Relaxed point defects in ScHf5N4 (C2/m)

Each is one defect in a periodic cell, named by the atoms that it adds and removes. Nearby atoms may have rearranged, and its site needn't be the most stable one. Unless it was free, the lattice is the bulk crystal's, which may come from another functional.

Ir in place of one Sc atom (Hf30IrN24Sc5), relaxed in r2SCAN:
60
Lattice="5.2096 -4.8438 6.2962 5.2096 4.8438 6.2962 -3.1993 0 12.6114" pbc="T T T"
Ir -0.125 0.003 0.861
N 3.113 -1.623 5.652
N 3.112 1.628 5.651
Sc -1.598 0.002 6.315
N 0.569 0.002 6.708
Hf 2.733 0.002 7.123
N 4.79 0.002 7.854
N 4.761 -2.994 7.956
N 4.761 2.998 7.954
Hf 0.33 -1.615 8.254
Hf 0.33 1.619 8.254
Hf 6.896 -3.199 8.413
Hf 6.902 0.002 8.357
Hf 6.896 3.203 8.413
Hf 4.171 -1.583 9.422
Hf 4.17 1.587 9.422
Hf -2.129 0.002 9.488
Hf 1.667 0.002 10.627
N 3.867 -3.225 11.006
N 3.852 0.003 10.986
N 3.867 3.23 11.006
Hf 6.063 -3.228 11.497
Hf 6.009 0.002 11.502
Hf 6.064 3.233 11.497
N 8.162 0.002 11.688
N 1.418 -1.613 12.19
N 1.418 1.618 12.191
Sc 3.608 -1.623 12.59
Sc 3.608 1.628 12.59
N 5.787 -1.623 12.986
N 5.787 1.628 12.985
N -0.965 0.002 13.295
Hf 7.971 -1.571 13.416
Hf 7.972 1.576 13.417
Hf 1.167 -3.231 13.68
Hf 1.193 0.002 13.711
Hf 1.168 3.236 13.68
N 3.333 -3.225 14.188
N 3.341 0.002 14.167
N 3.333 3.23 14.187
Hf 5.546 0.002 14.537
Hf 3.108 -1.584 15.757
Hf 9.375 0.002 15.833
Hf 3.109 1.589 15.757
Hf 0.418 -3.211 16.819
Hf 0.363 0.002 16.828
Hf 0.419 3.215 16.818
Hf 6.88 -1.626 16.918
Hf 6.88 1.631 16.918
N 2.501 -3.131 17.138
N 2.502 3.136 17.138
N 2.461 0.002 17.31
Hf 4.494 0.002 18.047
Hf 4.432 -3.26 18.074
Hf 4.432 3.265 18.074
N 6.658 0.002 18.482
Sc 2.025 -1.617 18.886
Sc 2.024 1.621 18.887
N 4.122 -1.617 19.554
N 4.123 1.621 19.554

Ir in place of one Hf atom (Hf29IrN24Sc6), relaxed in r2SCAN:
60
Lattice="5.2096 -4.8438 6.2962 5.2096 4.8438 6.2962 -3.1993 0 12.6114" pbc="T T T"
Hf 3.41 -3.152 4.297
Hf 3.41 3.157 4.297
Hf 0.909 -1.588 5.306
Hf 0.909 1.593 5.306
N 3.034 -1.69 5.906
N 3.034 1.695 5.906
Sc 5.21 -1.595 6.296
Sc -1.58 0.002 6.309
Sc 5.21 1.599 6.296
N 0.594 0.002 6.809
Hf 2.778 0.002 7.233
N 4.834 -3.221 7.903
N 4.873 0.002 7.892
N 4.834 3.226 7.903
Hf 0.212 -1.61 8.337
Hf 0.212 1.615 8.337
Hf 4.422 -1.617 9.462
Hf 4.422 1.622 9.462
Hf 1.793 0.002 10.601
N 3.962 -3.223 11.021
N 3.96 0.002 11.006
N 3.962 3.228 11.021
Hf 6.079 0.002 11.623
N 1.462 -1.615 12.089
N 8.262 0.002 12.066
N 1.462 1.62 12.089
Sc 3.616 -1.617 12.611
Sc 10.384 0.002 12.6
Sc 3.616 1.622 12.611
N 5.755 -1.626 13.114
N -1.098 0.002 13.083
N 5.755 1.631 13.114
Hf 1.158 -3.221 13.605
Hf 7.939 -1.568 13.626
Hf 1.131 0.002 13.641
Hf 7.939 1.573 13.626
Hf 1.158 3.226 13.605
N 3.276 -3.216 14.221
N 3.289 0.002 14.216
N 3.276 3.221 14.221
Hf 5.438 0.002 14.636
Hf -1.409 -1.561 14.678
Hf -1.409 1.565 14.679
Hf 2.791 -1.576 15.794
Hf 9.602 0.002 15.765
Hf 2.791 1.581 15.794
Ir 0.238 0.002 16.038
Hf 7.015 -1.605 16.883
Hf 7.015 1.61 16.883
N 2.348 -3.201 17.32
N 2.492 0.003 17.325
N 2.348 3.206 17.32
Hf 4.472 -3.221 17.934
Hf 4.472 3.225 17.934
Hf 4.524 0.002 17.963
N 6.704 0.002 18.407
N 4.16 -1.613 19.44
N 4.16 1.618 19.44
Hf 3.839 0.002 20.944
Hf 7.989 0.002 22.055

Ir in place of one N atom (Hf30IrN23Sc6), relaxed in r2SCAN:
60
Lattice="5.2096 -4.8438 6.2962 5.2096 4.8438 6.2962 -3.1993 0 12.6114" pbc="T T T"
N 3.081 -1.601 5.585
N 3.081 1.601 5.585
N 0.549 0 6.704
Hf 2.705 0 7.053
N 4.698 0 7.818
N 4.683 -3.169 7.891
N 4.683 3.169 7.891
Hf 0.333 -1.611 8.269
Hf 0.333 1.611 8.269
Hf 6.792 0 8.381
Hf 6.665 -2.796 8.558
Hf 6.665 2.796 8.558
Hf 4.049 -1.589 9.39
Hf 4.049 1.589 9.39
Hf -2.116 0 9.538
Hf 1.669 0 10.603
N 3.866 -3.236 10.993
N 3.89 0 10.967
N 3.866 3.236 10.993
Hf 6.062 0 11.432
Hf 6.024 -3.217 11.503
Hf 6.024 3.217 11.503
N 8.321 0 11.915
N 1.486 -1.644 12.194
N 1.486 1.644 12.194
Sc 3.66 -1.653 12.574
Sc 10.394 0 12.601
Sc 3.66 1.653 12.574
N 5.783 -1.609 12.975
N 5.783 1.609 12.975
Hf 7.922 -1.616 13.388
Hf 7.922 1.616 13.388
Hf 1.493 0 13.632
Hf 1.17 -3.21 13.741
Hf 1.17 3.21 13.741
Ir -0.882 0 13.985
N 3.354 -3.242 14.225
N 3.504 0 14.203
N 3.354 3.242 14.225
Hf 5.593 0 14.558
Hf 9.363 0 15.686
Hf 3.108 -1.622 15.806
Hf 3.108 1.622 15.806
Hf 0.275 0 16.608
Hf 0.378 -3.235 16.801
Hf 0.378 3.235 16.801
Hf 6.906 -1.599 16.926
Hf 6.906 1.599 16.926
N 2.482 -3.22 17.342
N 2.445 0 17.265
N 2.482 3.22 17.342
Hf 4.51 0 18.036
Hf 4.506 -3.182 18.085
Hf 4.506 3.182 18.085
N 6.656 0 18.538
Sc 1.977 -1.572 18.821
Sc 1.977 1.572 18.821
Sc 8.808 0 18.909
N 4.119 -1.541 19.514
N 4.119 1.541 19.514
